Relaxed structures from a DFT study of gaseous InMe3(PMe3); name: trimethyl(trimethylphosphine)indium

They can include metastable forms and fragments. An ion may have rearranged or come apart. Learned potentials proposed many of the starting structures.

The neutral form of InMe3(PMe3) (6 C, 18 H, 1 In and 1 P atoms, singlet), relaxed in ωB97X-D3(BJ):
26
pbc="F F F"
In -0.583 -1.3 0.638
C 0.829 -2.715 -0.219
H 0.629 -3.738 0.138
H 0.766 -2.734 -1.32
H 1.868 -2.47 0.059
C -2.577 -1.197 -0.222
H -3.118 -0.297 0.115
H -3.18 -2.071 0.073
H -2.543 -1.182 -1.324
C -0.338 -0.749 2.727
H 0.723 -0.602 2.986
H -0.88 0.181 2.967
H -0.731 -1.536 3.392
C -0.583 2.404 -0.15
P 0.405 0.906 -0.444
C 0.582 0.851 -2.254
C 2.066 1.359 0.141
H -1.595 2.251 -0.554
H -0.671 2.568 0.934
H -0.133 3.293 -0.618
H 1.242 0.013 -2.523
H -0.404 0.664 -2.705
H 0.996 1.788 -2.656
H 2.036 1.498 1.232
H 2.434 2.281 -0.335
H 2.761 0.534 -0.077

The cation of InMe3(PMe3) (6 C, 18 H, 1 In and 1 P atoms, charge +1, doublet), relaxed in ωB97X-D3(BJ):
26
pbc="F F F"
In -0.043 -1.225 0.82
C 0.685 -2.829 -0.362
H 0.265 -3.787 -0.026
H 0.425 -2.678 -1.42
H 1.781 -2.885 -0.279
C -2.48 -1.28 -0.179
H -2.847 -0.351 0.268
H -2.757 -2.227 0.294
H -2.207 -1.292 -1.239
C -0.639 -0.669 2.777
H 0.246 -0.388 3.37
H -1.321 0.193 2.743
H -1.144 -1.501 3.286
C -0.54 2.354 -0.058
P 0.573 0.975 -0.427
C 0.591 0.811 -2.229
C 2.229 1.549 0.029
H -1.561 2.112 -0.388
H -0.555 2.537 1.026
H -0.207 3.268 -0.572
H 1.296 0.02 -2.521
H -0.411 0.539 -2.592
H 0.896 1.757 -2.702
H 2.275 1.734 1.113
H 2.474 2.48 -0.503
H 2.975 0.783 -0.229

The anion of InMe3(PMe3) (6 C, 18 H, 1 In and 1 P atoms, charge -1, doublet), relaxed in ωB97X-D3(BJ):
26
pbc="F F F"
In 0.462 -0.851 2.173
C -1.304 0.497 1.985
H -1.848 0.52 2.946
H -0.979 1.53 1.759
H -2.016 0.184 1.203
C 1.815 -0.717 0.398
H 2.828 -1.028 0.71
H 1.512 -1.371 -0.437
H 1.888 0.32 0.016
C 1.637 -0.147 3.927
H 2.542 -0.76 4.085
H 1.96 0.899 3.762
H 1.041 -0.174 4.857
C 0.325 -0.16 -3.316
P -1.367 0.274 -2.732
C -0.942 1.58 -1.511
C -1.68 -1.135 -1.596
H 0.274 -1.055 -3.957
H 1.01 -0.356 -2.477
H 0.726 0.667 -3.923
H -0.564 2.469 -2.041
H -0.19 1.233 -0.787
H -1.845 1.871 -0.953
H -0.883 -1.256 -0.846
H -2.63 -0.972 -1.065
H -1.774 -2.063 -2.181

The neutral form of InMe2(PMe3) (5 C, 15 H, 1 In and 1 P atoms, doublet), relaxed in ωB97X-D3(BJ):
22
pbc="F F F"
In -1.399 0.321 1.414
C -2.276 -1.62 0.89
H -2.392 -1.711 -0.204
H -3.272 -1.731 1.344
H -1.65 -2.454 1.245
C -2.066 2.068 0.267
H -2.984 2.493 0.7
H -1.301 2.861 0.261
H -2.283 1.784 -0.777
C 1.761 -1.562 0.438
P 0.846 -0.039 0.045
C 0.575 -0.16 -1.752
C 2.096 1.274 0.194
H 2.657 -1.675 -0.192
H 1.097 -2.425 0.287
H 2.059 -1.542 1.497
H 1.516 -0.316 -2.302
H -0.11 -0.996 -1.956
H 0.095 0.766 -2.103
H 2.408 1.36 1.245
H 2.978 1.072 -0.434
H 1.646 2.232 -0.108

The cation of InMe2(PMe3) (5 C, 15 H, 1 In and 1 P atoms, charge +1, singlet), relaxed in ωB97X-D3(BJ):
22
pbc="F F F"
In -1.615 0.191 0.594
C -2.302 -1.73 1.138
H -2.277 -2.395 0.261
H -3.328 -1.696 1.528
H -1.641 -2.156 1.908
C -2.067 2.248 0.449
H -3.09 2.46 0.788
H -1.362 2.826 1.065
H -1.962 2.58 -0.595
C 1.638 -1.588 0.344
P 0.824 -0.099 -0.281
C 0.871 -0.226 -2.087
C 1.9 1.292 0.144
H 2.65 -1.682 -0.078
H 1.049 -2.476 0.069
H 1.71 -1.544 1.441
H 1.909 -0.341 -2.433
H 0.287 -1.097 -2.419
H 0.443 0.681 -2.538
H 1.98 1.387 1.237
H 2.906 1.142 -0.276
H 1.477 2.224 -0.259

The anion of InMe2(PMe3) (5 C, 15 H, 1 In and 1 P atoms, charge -1, singlet), relaxed in ωB97X-D3(BJ):
22
pbc="F F F"
In -1.43 0.336 1.869
C -2.206 -1.479 0.665
H -2.389 -1.239 -0.401
H -3.167 -1.814 1.1
H -1.519 -2.348 0.714
C -1.934 1.93 0.271
H -2.827 2.496 0.597
H -1.12 2.672 0.141
H -2.164 1.487 -0.718
C 1.806 -1.521 0.498
P 0.77 -0.035 0.215
C 0.39 -0.215 -1.567
C 2.044 1.281 0.164
H 2.63 -1.613 -0.23
H 1.162 -2.411 0.435
H 2.219 -1.478 1.517
H 1.292 -0.366 -2.185
H -0.292 -1.07 -1.692
H -0.143 0.687 -1.902
H 2.464 1.409 1.174
H 2.858 1.062 -0.548
H 1.556 2.227 -0.118
